Relaxed structures from a DFT study of S on C's site in B4C (Cm)

They can include metastable forms and reference structures, such as a clean host or a free molecule. Learned potentials proposed many of the starting structures, and made any amorphous part.

A periodic cell (B96C23S, charge +2), relaxed in r2SCAN:
120
Lattice="-4.8622 0 8.8409 -8.7521 -5.594 -0.0004 8.7521 -5.594 0.0004" pbc="T T T"
B 0.001 -5.597 0.001
B -4.363 -2.795 0.003
B 4.389 -2.806 0.002
B 0.897 -9.744 0.48
B -3.496 -6.961 0.528
B 0.867 -7.03 0.528
B 5.255 -6.95 0.524
B -3.495 -4.231 0.528
B 0.866 -4.162 0.529
B 5.256 -4.241 0.523
B 0.899 -1.449 0.48
B -1.99 -9.291 1.34
B -1.992 -7.492 1.345
B -6.339 -6.502 1.304
B 2.38 -6.498 1.349
B -6.339 -4.693 1.302
B 2.381 -4.697 1.348
B -1.992 -3.703 1.346
B -1.989 -1.905 1.335
B -0.554 -10.261 1.361
B -4.933 -7.488 1.42
B 3.808 -7.481 1.43
B -0.575 -6.501 1.437
B -0.574 -4.688 1.434
B -4.933 -3.701 1.424
B 3.808 -3.707 1.433
B -0.555 -0.929 1.364
B 0.993 -9.741 2.215
B 0.994 -1.451 2.214
B -3.433 -6.967 2.274
B 0.94 -7.017 2.274
B 5.324 -6.975 2.27
B -3.432 -4.224 2.273
B 0.939 -4.174 2.276
B 5.323 -4.215 2.269
B -8.613 -5.596 2.667
B -6.873 -5.595 2.737
B -2.56 -8.385 2.785
B 1.811 -5.595 2.796
B -2.559 -2.804 2.785
B -4.356 -8.39 2.902
B 0.018 -5.596 2.913
B -4.356 -2.802 2.902
C 1.069 -8.408 3.091
C -3.303 -5.595 3.098
C 5.429 -5.596 3.087
C 1.069 -2.784 3.091
B 4.067 -5.596 3.525
B -0.276 -8.326 3.553
B -4.643 -5.595 3.583
B -0.276 -2.865 3.553
C -1.616 -8.364 4.082
C -5.993 -5.595 4.072
C 2.756 -5.595 4.085
C -1.617 -2.827 4.082
S -9.372 -5.595 4.335
C -5.082 -8.389 4.39
B 1.937 -8.395 4.418
B -2.442 -5.597 4.421
C -0.702 -5.595 4.403
C -5.083 -2.802 4.39
B 1.938 -2.799 4.418
B 6.162 -5.597 4.452
B -5.94 -6.954 4.942
B 2.811 -6.957 4.94
B -5.939 -4.239 4.942
B 2.812 -4.235 4.939
B -1.672 -9.627 5.009
B -1.56 -7.01 4.954
B -1.562 -4.182 4.955
B -1.666 -1.562 5.006
B -4.448 -9.281 5.766
B -4.43 -7.487 5.762
B -0.049 -6.496 5.774
B -0.049 -4.7 5.772
B -4.43 -3.708 5.763
B -4.447 -1.915 5.764
B -3.042 -10.276 5.886
B -7.354 -7.509 5.874
B 1.373 -7.476 5.852
B -8.777 -6.583 5.908
B -3.008 -6.5 5.859
B -3.007 -4.689 5.857
B -8.776 -4.612 5.907
B -7.354 -3.679 5.877
B 1.373 -3.712 5.854
B -3.042 -0.914 5.888
B -1.513 -9.75 6.734
B -5.859 -6.967 6.698
B -1.487 -7.012 6.699
B 2.887 -6.97 6.689
B -5.858 -4.224 6.697
B -1.487 -4.178 6.701
B 2.886 -4.221 6.688
B -1.514 -1.44 6.732
B -4.988 -8.387 7.208
B -0.61 -5.595 7.221
B -4.988 -2.803 7.207
B -6.774 -8.401 7.334
B -11.166 -5.595 7.337
B -9.372 -5.595 7.254
B -2.41 -5.596 7.335
B -6.773 -2.791 7.335
C -1.355 -8.382 7.534
C -5.732 -5.596 7.523
C 3.024 -5.595 7.497
C -1.356 -2.808 7.533
B -2.695 -8.334 8.017
B -7.061 -5.595 8.03
B 1.681 -5.595 7.979
B -2.697 -2.856 8.014
C -4.04 -8.377 8.489
C -8.411 -5.594 8.516
C 0.347 -5.595 8.502
C -4.04 -2.814 8.488
C -7.499 -8.396 8.817
C -11.872 -5.596 8.794
C -3.133 -5.595 8.823
B 3.903 -5.598 8.797
C -7.5 -2.795 8.817

A periodic cell (B96C23S), relaxed in r2SCAN:
120
Lattice="-4.8622 0 8.8409 -8.7521 -5.594 -0.0004 8.7521 -5.594 0.0004" pbc="T T T"
B -4.349 -8.402 0.014
B -0.003 -5.595 0.01
B -4.357 -2.784 0.006
B 0.918 -9.755 0.455
B -3.491 -6.954 0.529
B 0.862 -7.034 0.542
B 5.257 -6.942 0.534
B -3.483 -4.226 0.522
B 0.867 -4.16 0.531
B 5.274 -4.236 0.541
B 0.907 -1.46 0.471
B -0.512 -10.276 1.341
B -6.328 -6.518 1.29
B -6.317 -4.701 1.273
B -1.984 -1.899 1.341
B -1.964 -9.288 1.364
B -4.924 -7.493 1.417
B -1.985 -7.483 1.358
B 3.809 -7.476 1.436
B -0.574 -6.497 1.446
B 2.366 -6.507 1.364
B -0.571 -4.685 1.44
B 2.377 -4.699 1.355
B -4.92 -3.701 1.412
B -1.986 -3.695 1.353
B 3.816 -3.712 1.441
B -0.538 -0.935 1.356
B 1.04 -9.746 2.165
B 1.011 -1.464 2.207
B -3.433 -6.959 2.276
B 0.912 -7.045 2.302
B 5.327 -6.962 2.285
B -3.426 -4.215 2.271
B 0.933 -4.175 2.286
B 5.331 -4.212 2.287
B -8.571 -5.636 2.64
B -6.854 -5.603 2.71
B -2.557 -8.365 2.813
B 1.805 -5.605 2.795
B -2.558 -2.795 2.798
B -4.355 -8.388 2.902
B 0.013 -5.601 2.915
B -4.359 -2.798 2.896
C 0.976 -8.436 3.084
C -3.308 -5.584 3.104
C 5.445 -5.585 3.119
C 1.053 -2.789 3.101
B -0.38 -8.809 3.64
B -4.645 -5.588 3.592
B 4.094 -5.595 3.577
B -0.283 -2.743 3.631
C -5.997 -5.596 4.069
C 2.757 -5.595 4.082
S -9.336 -5.032 4.144
C -1.635 -2.81 4.093
C -1.698 -8.289 4.157
B -2.433 -11.142 4.435
C -5.086 -8.389 4.394
B 1.882 -8.407 4.401
B -2.449 -5.564 4.436
C -0.708 -5.58 4.407
C -5.105 -2.804 4.376
B 1.935 -2.797 4.421
B -5.957 -6.954 4.946
B -1.569 -6.964 4.949
B 2.793 -6.967 4.926
B -5.959 -4.231 4.939
B 2.803 -4.236 4.943
B -1.568 -4.154 4.958
B -1.559 -1.51 5.03
B -1.943 -9.463 5.122
B -4.444 -1.906 5.737
B -4.466 -9.29 5.782
B -4.438 -7.482 5.765
B 1.358 -7.474 5.849
B -0.06 -6.483 5.774
B -0.06 -4.688 5.774
B -4.442 -3.697 5.755
B -2.986 -0.964 5.847
B -3.077 -10.308 5.941
B -7.382 -7.5 5.881
B -8.848 -6.63 5.852
B -3.013 -6.476 5.87
B -8.781 -4.659 5.876
B -3.015 -4.668 5.868
B -7.377 -3.679 5.9
B 1.364 -3.706 5.858
B -1.526 -9.753 6.746
B -5.869 -6.965 6.699
B -1.491 -6.997 6.703
B 2.884 -6.967 6.671
B -5.862 -4.216 6.694
B -1.494 -4.169 6.709
B 2.869 -4.218 6.692
B -1.539 -1.452 6.755
B -4.995 -8.384 7.21
B -9.349 -5.628 7.204
B -0.616 -5.585 7.225
B -4.988 -2.794 7.196
B -6.777 -8.396 7.338
B -11.164 -5.611 7.336
B -2.417 -5.588 7.343
B -6.771 -2.78 7.331
C -1.354 -8.368 7.55
C -5.732 -5.59 7.523
C 3.023 -5.599 7.491
C -1.346 -2.826 7.564
B -2.693 -8.343 8.021
B -7.073 -5.596 8.001
B 1.683 -5.596 7.979
B -2.691 -2.829 8.004
C -4.04 -8.373 8.482
C -8.412 -5.59 8.506
C 0.351 -5.586 8.507
C -4.039 -2.819 8.473
C -7.489 -8.387 8.83
C -11.859 -5.615 8.776
C -3.135 -5.593 8.831
C -7.494 -2.788 8.819
B -4.836 -0.011 8.783

A periodic cell (B96C23S, charge -2), relaxed in r2SCAN:
120
Lattice="-4.8622 0 8.8409 -8.7521 -5.594 -0.0004 8.7521 -5.594 0.0004" pbc="T T T"
B -4.351 -8.403 0.005
B -0.008 -5.586 0.027
B 0.931 -9.743 0.446
B -3.483 -6.952 0.512
B 0.886 -7.01 0.542
B 5.261 -6.962 0.521
B -3.484 -4.239 0.507
B 5.274 -4.233 0.534
B 0.898 -1.446 0.505
B 0.872 -4.142 0.559
B -0.509 -10.247 1.335
B -1.963 -9.277 1.349
B -1.976 -7.477 1.345
B -6.329 -6.508 1.307
B -6.309 -4.702 1.266
B -1.982 -1.909 1.348
B -4.918 -7.488 1.412
B 3.806 -7.483 1.411
B 2.386 -6.471 1.362
B 2.38 -4.663 1.385
B -4.921 -3.704 1.395
B -1.984 -3.706 1.353
B 3.824 -3.698 1.44
B -0.546 -0.907 1.38
B -0.557 -6.49 1.452
B -0.567 -4.679 1.455
B 1.064 -9.705 2.153
B -3.426 -6.964 2.266
B 0.958 -7.003 2.294
B 5.315 -6.979 2.258
B -3.432 -4.221 2.26
B 5.345 -4.22 2.27
B 0.909 -4.128 2.338
B 0.992 -1.428 2.253
B -8.588 -5.563 2.663
B -6.852 -5.576 2.711
B -2.537 -8.364 2.794
B 1.846 -5.573 2.819
B -2.558 -2.812 2.792
B -4.342 -8.396 2.894
B 0.03 -5.587 2.925
B -4.362 -2.8 2.883
C 5.415 -5.602 3.019
C 1.04 -8.374 3.059
C -3.308 -5.59 3.102
C 0.975 -2.738 3.173
B -4.643 -5.598 3.589
B -0.289 -8.708 3.678
B 4.21 -5.643 3.78
B -0.332 -2.456 3.877
C -1.681 -8.299 4.132
C -5.989 -5.597 4.076
C 2.789 -5.609 4.121
C -1.703 -2.85 4.109
S -9.131 -4.834 4.186
C -5.081 -8.396 4.395
B 1.911 -8.407 4.41
B -2.45 -5.577 4.441
C -0.706 -5.594 4.411
C -5.095 -2.809 4.391
B 1.937 -2.799 4.43
B 6.086 -5.683 4.467
B -1.922 -9.655 4.94
B -1.589 -6.99 4.948
B -5.953 -6.964 4.951
B 2.786 -6.975 4.959
B -5.926 -4.232 4.95
B -1.574 -4.167 4.953
B 2.807 -4.247 4.959
B -1.628 -1.467 4.954
B -4.451 -9.285 5.785
B -4.437 -7.485 5.765
B -8.833 -6.655 5.824
B -0.066 -6.505 5.774
B -0.059 -4.704 5.771
B -4.42 -3.705 5.781
B -4.457 -1.932 5.79
B -3.096 -10.345 5.877
B -7.38 -7.533 5.91
B 1.356 -7.509 5.865
B -3.015 -6.486 5.875
B -8.632 -4.811 5.923
B -3.003 -4.685 5.879
B -7.326 -3.733 5.947
B 1.381 -3.726 5.873
B -3.081 -0.973 5.882
B -10.218 -4.199 6.638
B -5.863 -6.967 6.703
B -1.494 -7.021 6.698
B 2.876 -6.987 6.698
B -5.818 -4.226 6.711
B -1.49 -4.19 6.707
B 2.888 -4.223 6.704
B -1.517 -1.487 6.702
B -4.983 -8.381 7.216
B -9.422 -5.657 7.216
B -0.616 -5.602 7.221
B -4.981 -2.809 7.226
B -6.764 -8.404 7.346
B -11.192 -5.654 7.306
B -2.413 -5.597 7.35
B -6.755 -2.804 7.348
C -1.332 -8.419 7.496
C -5.729 -5.595 7.536
C 3.028 -5.607 7.505
C -1.349 -2.849 7.556
B -7.118 -5.571 7.884
B -2.67 -8.379 7.96
B 1.687 -5.597 7.988
B -2.689 -2.799 7.998
C -4.004 -8.355 8.475
C -8.43 -5.602 8.485
C 0.352 -5.594 8.501
C -4.03 -2.803 8.502
C -7.486 -8.38 8.823
B -13.58 -5.597 8.795
C -11.854 -5.621 8.774
C -3.132 -5.573 8.84
B -9.223 -2.803 8.821
C -7.486 -2.806 8.82

A periodic cell (B96C23S, charge -1, atomic moments summing to 0.6 μB), relaxed in r2SCAN:
120
Lattice="-4.8622 0 8.8409 -8.7521 -5.594 -0.0004 8.7521 -5.594 0.0004" pbc="T T T"
B -4.348 -8.405 0.014
B 0.001 -5.592 0.017
B -4.355 -2.791 0
B 0.93 -9.755 0.451
B -3.484 -6.957 0.528
B 0.875 -7.026 0.542
B 5.262 -6.95 0.533
B -3.481 -4.23 0.522
B 0.874 -4.153 0.54
B 5.281 -4.237 0.544
B 0.906 -1.457 0.484
B -0.503 -10.269 1.332
B -6.323 -6.517 1.298
B -6.309 -4.705 1.275
B -1.979 -1.902 1.346
B -1.955 -9.289 1.364
B -4.918 -7.494 1.42
B -1.977 -7.485 1.357
B 3.811 -7.477 1.431
B -0.565 -6.495 1.448
B 2.374 -6.493 1.365
B -0.566 -4.682 1.444
B 2.38 -4.685 1.369
B -4.918 -3.702 1.41
B -1.982 -3.698 1.356
B 3.825 -3.71 1.445
B -0.537 -0.922 1.36
B 1.058 -9.732 2.16
B 1.005 -1.45 2.227
B -3.407 -9.813 2.29
B -3.424 -6.964 2.277
B 0.93 -7.031 2.297
B 5.326 -6.969 2.28
B -3.424 -4.217 2.27
B 0.924 -4.155 2.306
B -8.572 -5.607 2.643
B -6.849 -5.596 2.711
B -2.54 -8.367 2.814
B 1.814 -5.593 2.803
B -2.555 -2.801 2.799
B -4.343 -8.394 2.904
B 0.017 -5.594 2.918
B -4.358 -2.799 2.894
C 0.999 -8.412 3.067
C -3.304 -5.587 3.105
C 5.441 -5.598 3.105
C 1.023 -2.771 3.132
B -4.642 -5.594 3.591
B 4.113 -5.611 3.62
B -0.348 -8.771 3.654
B -0.301 -2.627 3.739
C -5.99 -5.599 4.073
C 2.761 -5.602 4.097
S -9.279 -4.927 4.12
C -1.667 -2.83 4.105
C -1.689 -8.284 4.165
C -5.08 -8.394 4.396
B 1.889 -8.412 4.401
B -2.448 -5.568 4.443
C -0.706 -5.584 4.412
C -5.098 -2.808 4.384
B 1.939 -2.796 4.428
B -2.468 -0.021 4.451
B 2.795 -6.978 4.936
B -5.946 -4.234 4.942
B 2.803 -4.24 4.949
B -5.95 -6.959 4.951
B -1.573 -6.967 4.957
B -1.57 -4.159 4.96
B -1.572 -1.479 4.994
B -1.961 -9.511 5.081
B -4.455 -9.299 5.778
B -4.431 -7.488 5.767
B -8.824 -6.614 5.847
B -0.059 -6.489 5.777
B -0.058 -4.692 5.775
B -4.436 -3.702 5.769
B -4.443 -1.918 5.765
B -3.087 -10.349 5.906
B -7.377 -7.508 5.898
B 1.358 -7.49 5.852
B -3.01 -6.479 5.878
B -8.728 -4.737 5.873
B -3.009 -4.675 5.877
B -7.366 -3.708 5.906
B 1.372 -3.711 5.866
B -3.017 -0.973 5.881
B -1.489 -9.768 6.705
B -5.859 -6.971 6.702
B -1.488 -7.004 6.707
B 2.88 -6.98 6.68
B -5.853 -4.223 6.699
B -1.491 -4.176 6.712
B 2.879 -4.224 6.696
B -1.516 -1.469 6.729
B -4.983 -8.391 7.211
B -9.38 -5.641 7.22
B -0.612 -5.589 7.227
B -4.992 -2.804 7.21
B -6.767 -8.402 7.342
B -11.16 -5.638 7.334
B -2.412 -5.59 7.349
B -6.771 -2.794 7.334
C -1.339 -8.387 7.532
C -5.729 -5.596 7.53
C 3.029 -5.607 7.494
C -1.343 -2.835 7.563
B -2.677 -8.364 7.997
B -7.081 -5.596 7.979
B 1.69 -5.597 7.987
B -2.692 -2.803 7.988
C -4.02 -8.369 8.479
C -8.415 -5.594 8.505
C 0.357 -5.589 8.509
C -4.035 -2.815 8.483
C -7.486 -8.386 8.829
C -11.847 -5.625 8.777
C -3.129 -5.586 8.836
C -7.49 -2.795 8.821
B -4.823 -0.01 8.783

A periodic cell (B96C23S, charge +1, atomic moments summing to 0.6 μB), relaxed in r2SCAN:
120
Lattice="-4.8622 0 8.8409 -8.7521 -5.594 -0.0004 8.7521 -5.594 0.0004" pbc="T T T"
B -4.361 -8.4 0.01
B -0.006 -5.591 0
B -4.361 -2.786 0.009
B 0.904 -9.738 0.473
B -3.496 -6.955 0.529
B 0.866 -7.025 0.525
B 5.257 -6.944 0.532
B -3.494 -4.228 0.527
B 0.865 -4.156 0.527
B 5.26 -4.24 0.532
B 0.903 -1.443 0.474
B -1.984 -9.288 1.346
B -1.992 -7.488 1.349
B -6.338 -6.503 1.295
B 2.378 -6.493 1.348
B -6.336 -4.684 1.293
B 2.378 -4.691 1.348
B -1.984 -1.897 1.342
B -0.541 -10.253 1.359
B -4.931 -7.487 1.421
B 3.811 -7.472 1.435
B -0.575 -6.495 1.436
B -0.574 -4.683 1.435
B -4.931 -3.694 1.423
B -1.991 -3.698 1.35
B 3.812 -3.708 1.439
B -0.544 -0.923 1.361
B 1.002 -9.734 2.198
B 0.999 -1.445 2.2
B -3.434 -6.964 2.274
B 0.935 -7.013 2.274
B 5.327 -6.965 2.281
B -3.432 -4.218 2.273
B 0.935 -4.167 2.277
B 5.328 -4.217 2.281
B -8.602 -5.588 2.663
B -6.868 -5.59 2.721
B -2.559 -8.382 2.791
B 1.813 -5.59 2.793
B -2.56 -2.8 2.791
B -4.356 -8.387 2.904
B 0.018 -5.591 2.91
B -4.356 -2.796 2.903
C 1.056 -8.405 3.088
C -3.311 -5.591 3.101
C 5.452 -5.592 3.112
C 1.053 -2.777 3.09
B -0.283 -8.378 3.58
B -4.651 -5.59 3.589
B 4.096 -5.592 3.559
B -0.284 -2.792 3.595
C -1.625 -8.362 4.092
C -6.003 -5.59 4.071
C 2.764 -5.59 4.078
C -1.634 -2.82 4.094
S -9.288 -5.592 4.324
C -5.089 -8.384 4.39
B 1.93 -8.387 4.415
B -2.447 -5.593 4.425
C -0.707 -5.591 4.401
C -5.09 -2.798 4.389
B 1.931 -2.798 4.415
B 6.252 -5.597 4.462
B -5.958 -6.95 4.943
B 2.808 -6.95 4.939
B -5.956 -4.233 4.943
B 2.809 -4.233 4.938
B -1.563 -7.006 4.953
B -1.565 -4.178 4.954
B -1.718 -9.586 5.067
B -1.73 -1.601 5.07
B -4.453 -9.28 5.768
B -4.441 -7.483 5.759
B -0.056 -6.489 5.773
B -0.055 -4.696 5.771
B -4.442 -3.703 5.76
B -4.453 -1.905 5.766
B -3.04 -10.251 5.897
B -7.377 -7.517 5.874
B 1.369 -7.464 5.851
B -8.834 -6.642 5.875
B -3.014 -6.496 5.861
B -3.013 -4.684 5.859
B -8.825 -4.546 5.882
B -7.377 -3.661 5.879
B 1.369 -3.714 5.853
B -3.044 -0.929 5.902
B -5.872 -6.963 6.695
B -1.491 -7.009 6.701
B 2.88 -6.963 6.687
B -5.872 -4.217 6.694
B -1.492 -4.172 6.703
B 2.881 -4.218 6.686
B -1.534 -9.747 6.753
B -1.535 -1.435 6.753
B -4.997 -8.383 7.205
B -9.354 -5.592 7.223
B -0.614 -5.59 7.221
B -4.996 -2.798 7.205
B -6.779 -8.4 7.334
B -11.181 -5.591 7.34
B -2.413 -5.591 7.334
B -6.779 -2.781 7.334
C -1.351 -8.371 7.546
C -5.74 -5.59 7.52
C 3.023 -5.59 7.497
C -1.355 -2.812 7.548
B -2.697 -8.348 8.008
B -7.074 -5.592 8.015
B 1.681 -5.592 7.98
B -2.699 -2.828 8.014
C -4.042 -8.37 8.481
C -8.415 -5.591 8.514
C 0.347 -5.591 8.502
C -4.045 -2.81 8.482
C -7.499 -8.393 8.822
C -11.871 -5.588 8.787
C -3.136 -5.59 8.822
B 3.905 -5.591 8.796
C -7.498 -2.789 8.822

A periodic cell (B96C23S, charge +2), relaxed in r2SCAN:
120
Lattice="-4.8622 0 8.8409 -8.7521 -5.594 -0.0004 8.7521 -5.594 0.0004" pbc="T T T"
B -4.385 -8.37 0.004
B 0.01 -5.597 0.003
B -4.385 -2.824 0.009
B 0.835 -9.74 0.499
B -3.484 -6.953 0.505
B 0.877 -7.029 0.53
B 5.217 -6.968 0.539
B -3.47 -4.234 0.505
B 0.874 -4.162 0.53
B 5.224 -4.221 0.537
B 0.838 -1.448 0.498
B -2.014 -9.272 1.344
B -1.989 -7.48 1.329
B -6.43 -6.493 1.305
B -6.431 -4.699 1.304
B -1.979 -3.702 1.327
B -2.015 -1.91 1.342
B -0.616 -10.27 1.41
B -0.567 -6.501 1.435
B 2.38 -6.502 1.363
B -0.567 -4.691 1.433
B 2.379 -4.692 1.36
B -0.612 -0.916 1.411
B 3.793 -7.507 1.467
B -4.956 -7.421 1.462
B -4.945 -3.777 1.477
B 3.793 -3.685 1.462
B 0.881 -9.735 2.244
B 0.884 -1.454 2.244
B -3.409 -6.951 2.274
B 0.94 -7.014 2.279
B 5.316 -6.968 2.281
B -3.385 -4.23 2.276
B 0.938 -4.177 2.279
B 5.317 -4.215 2.28
B -7.109 -5.595 2.656
B -2.561 -8.386 2.811
B 1.818 -5.594 2.803
B -2.553 -2.79 2.812
B -4.343 -8.406 2.927
B -8.814 -5.595 2.878
B -4.475 -5.565 2.86
B 0.025 -5.596 2.921
B -4.336 -2.778 2.934
C 1.068 -8.394 3.099
C -3.1 -5.59 3.116
C 5.447 -5.592 3.099
C 1.068 -2.798 3.097
B -0.275 -8.372 3.585
B 4.105 -5.591 3.577
B -0.273 -2.815 3.587
S -5.904 -5.588 3.977
C -1.611 -8.382 4.091
C 2.769 -5.592 4.089
C -1.608 -2.801 4.094
C -5.05 -8.432 4.411
B 1.927 -8.353 4.42
C -9.472 -5.592 4.387
C -0.667 -5.591 4.43
B 6.312 -5.593 4.424
C -5.053 -2.753 4.413
B 1.93 -2.834 4.416
B -2.379 -5.594 4.461
B -1.563 -9.746 4.947
B -1.56 -1.438 4.947
B -5.88 -7.107 4.999
B -1.536 -7.033 4.97
B 2.818 -6.936 4.955
B -1.538 -4.152 4.973
B 2.822 -4.25 4.954
B -5.882 -4.078 5.002
B -4.417 -9.312 5.784
B -4.385 -7.516 5.795
B -8.8 -6.493 5.757
B -0.037 -6.493 5.792
B -8.801 -4.696 5.756
B -0.036 -4.696 5.791
B -4.386 -3.676 5.796
B -4.416 -1.878 5.782
B -2.996 -10.282 5.858
B -7.377 -7.487 5.853
B 1.375 -7.474 5.864
B -2.988 -6.5 5.868
B -2.988 -4.685 5.869
B -7.379 -3.696 5.858
B 1.377 -3.711 5.863
B -2.997 -0.902 5.86
B -1.482 -9.765 6.697
B -5.851 -6.975 6.716
B -1.476 -7.019 6.715
B 2.886 -6.963 6.701
B -5.851 -4.212 6.716
B -1.477 -4.17 6.718
B 2.887 -4.222 6.698
B -1.482 -1.421 6.694
B -4.985 -8.399 7.224
B -9.359 -5.593 7.207
B -0.606 -5.595 7.235
B -4.984 -2.788 7.224
B -6.785 -8.396 7.329
B -11.159 -5.594 7.316
B -2.4 -5.595 7.343
B -6.785 -2.793 7.331
C -1.355 -8.402 7.534
C -5.72 -5.593 7.514
C 2.985 -5.592 7.517
C -1.358 -2.785 7.531
B -2.704 -8.381 7.989
B -7.064 -5.595 7.995
B 1.646 -5.597 8.009
B -2.705 -2.805 7.99
C -4.042 -8.383 8.502
C -8.406 -5.592 8.495
C 0.318 -5.596 8.543
C -4.043 -2.804 8.504
C -7.519 -8.388 8.813
C -11.914 -5.592 8.788
C -3.12 -5.594 8.828
B 3.856 -5.594 8.825
C -7.519 -2.793 8.815

A periodic cell (B96C23S), relaxed in r2SCAN:
120
Lattice="-4.8622 0 8.8409 -8.7521 -5.594 -0.0004 8.7521 -5.594 0.0004" pbc="T T T"
B -4.407 -8.378 0.03
B 0.002 -5.594 0.006
B -4.407 -2.806 0.039
B 0.813 -9.751 0.512
B -3.485 -6.962 0.513
B 0.867 -7.028 0.532
B 5.218 -6.944 0.548
B -3.456 -4.221 0.514
B 0.871 -4.162 0.532
B 5.216 -4.238 0.546
B 0.821 -1.44 0.509
B -2.027 -9.299 1.327
B -1.991 -7.502 1.333
B -6.429 -6.506 1.333
B -6.416 -4.712 1.323
B -1.965 -3.667 1.339
B -2.021 -1.877 1.314
B -0.633 -10.285 1.397
B 3.8 -7.488 1.445
B -0.577 -6.5 1.435
B 2.378 -6.502 1.358
B -0.568 -4.68 1.434
B 2.378 -4.695 1.357
B -0.638 -0.898 1.395
B -4.956 -7.421 1.484
B -4.93 -3.861 1.527
B 3.793 -3.698 1.452
B 0.899 -9.74 2.24
B 0.888 -1.456 2.242
B 0.933 -7.012 2.277
B 5.295 -6.969 2.282
B -3.391 -6.939 2.269
B -3.328 -4.231 2.271
B 0.937 -4.179 2.28
B 5.302 -4.21 2.288
B -7.122 -5.607 2.681
B -4.523 -5.508 2.725
B -2.554 -8.387 2.794
B 1.812 -5.596 2.801
B -2.535 -2.79 2.791
B -4.353 -8.387 2.92
B -8.823 -5.599 2.877
B 0.016 -5.595 2.919
B -4.34 -2.794 2.918
C 1.06 -8.392 3.097
C -3.109 -5.589 3.074
C 5.443 -5.591 3.11
C 1.063 -2.803 3.1
B -0.283 -8.384 3.581
B 4.098 -5.6 3.568
B -0.277 -2.806 3.59
S -5.9 -5.596 3.993
C -1.615 -8.387 4.094
C 2.764 -5.595 4.09
C -1.609 -2.794 4.099
C -5.059 -8.425 4.417
B 1.922 -8.356 4.422
C -9.476 -5.594 4.394
B -2.431 -5.598 4.441
C -0.691 -5.593 4.426
B 6.303 -5.594 4.435
C -5.053 -2.757 4.418
B 1.923 -2.834 4.425
B -1.571 -9.75 4.955
B -5.902 -7.095 5.005
B -1.553 -7.028 4.966
B 2.813 -6.939 4.96
B 2.817 -4.25 4.961
B -1.557 -4.159 4.966
B -5.895 -4.089 5.002
B -1.565 -1.436 4.956
B -4.432 -9.318 5.795
B -4.403 -7.522 5.793
B -8.807 -6.493 5.768
B -0.05 -6.491 5.791
B -8.807 -4.696 5.762
B -0.05 -4.699 5.788
B -4.402 -3.672 5.798
B -4.429 -1.876 5.794
B -3.004 -10.284 5.869
B -7.388 -7.497 5.866
B 1.366 -7.471 5.863
B -3.004 -6.503 5.867
B -3.004 -4.688 5.864
B -7.387 -3.692 5.86
B 1.366 -3.716 5.869
B -3.004 -0.901 5.872
B -1.487 -9.764 6.704
B -5.865 -6.982 6.72
B -1.487 -7.019 6.716
B 2.87 -6.958 6.712
B -5.865 -4.208 6.717
B -1.491 -4.17 6.713
B 2.871 -4.233 6.712
B -1.486 -1.42 6.705
B -4.995 -8.402 7.228
B -9.358 -5.59 7.216
B -0.61 -5.592 7.234
B -4.998 -2.788 7.229
B -6.801 -8.405 7.335
B -11.16 -5.591 7.332
B -2.406 -5.596 7.338
B -6.804 -2.789 7.331
C -1.367 -8.402 7.542
C -5.726 -5.594 7.515
C 2.97 -5.593 7.526
C -1.37 -2.788 7.538
B -2.709 -8.391 8.019
B -7.069 -5.595 8.002
B -2.713 -2.797 8.007
B 1.681 -5.615 8.18
C -4.053 -8.387 8.512
C -8.404 -5.593 8.499
C 0.291 -5.589 8.54
C -4.053 -2.803 8.509
C -7.528 -8.386 8.814
C -11.884 -5.588 8.812
C -3.128 -5.595 8.826
B 3.858 -5.593 8.822
C -7.542 -2.801 8.803
